Relaxed structures: Fm-3m TiC(100) on I-42m Ag2BaGeS4(001)

5 cells of TiC(100) on 1 of Ag2BaGeS4(001), with [031] along [010]; the film is strained by −0.4% and −0.4% in the plane and +0.4% along its normal. The learned potential PET-MAD placed the film on the substrate, for up to three pairs of terminations. DFT then relaxed up to 6 Å on each side of the interface, with the rest of the substrate held and the rest of the film rigid, and the same atoms of each slab alone.

The strained slab of Fm-3m TiC(100) alone (30 C and 30 Ti atoms), relaxed in r2SCAN+rVV10:
60
Lattice="6.8125 0 0 0 6.8125 0 0 0 24" pbc="T T F"
C 6.13 1.355 6.561
C 2.042 2.717 6.561
C 4.767 4.08 6.561
C 0.679 5.442 6.561
C 3.405 6.805 6.561
Ti 1.361 0.673 6.668
Ti 4.086 2.036 6.668
Ti 6.811 3.398 6.668
Ti 2.723 4.761 6.668
Ti 5.448 6.123 6.668
C 1.361 0.673 8.744
C 4.086 2.036 8.744
C 6.811 3.398 8.744
C 2.724 4.761 8.744
C 5.449 6.123 8.744
Ti 6.13 1.355 8.778
Ti 2.042 2.717 8.778
Ti 4.767 4.08 8.778
Ti 0.68 5.442 8.778
Ti 3.405 6.805 8.778
Ti 1.361 0.673 10.925
C 6.13 1.355 10.907
Ti 4.086 2.036 10.925
C 2.042 2.717 10.907
Ti 6.811 3.398 10.925
C 4.767 4.08 10.907
Ti 2.724 4.761 10.925
C 0.68 5.442 10.907
Ti 5.449 6.123 10.925
C 3.405 6.805 10.907
C 1.362 0.672 13.088
Ti 6.129 1.355 13.081
C 4.087 2.035 13.088
Ti 2.042 2.718 13.081
C 0 3.397 13.088
Ti 4.767 4.08 13.081
C 2.725 4.76 13.088
Ti 0.679 5.443 13.081
C 5.45 6.122 13.088
Ti 3.404 6.805 13.081
Ti 1.36 0.674 15.228
C 6.129 1.354 15.245
Ti 4.085 2.036 15.228
C 2.042 2.716 15.245
Ti 6.81 3.399 15.228
C 4.767 4.079 15.245
Ti 2.723 4.761 15.228
C 0.679 5.441 15.245
Ti 5.448 6.124 15.228
C 3.404 6.804 15.245
Ti 6.129 1.354 17.321
Ti 2.042 2.716 17.321
Ti 4.767 4.079 17.321
Ti 0.679 5.441 17.321
Ti 3.404 6.804 17.321
C 1.361 0.673 17.423
C 4.086 2.036 17.423
C 6.811 3.398 17.423
C 2.723 4.761 17.423
C 5.448 6.123 17.423
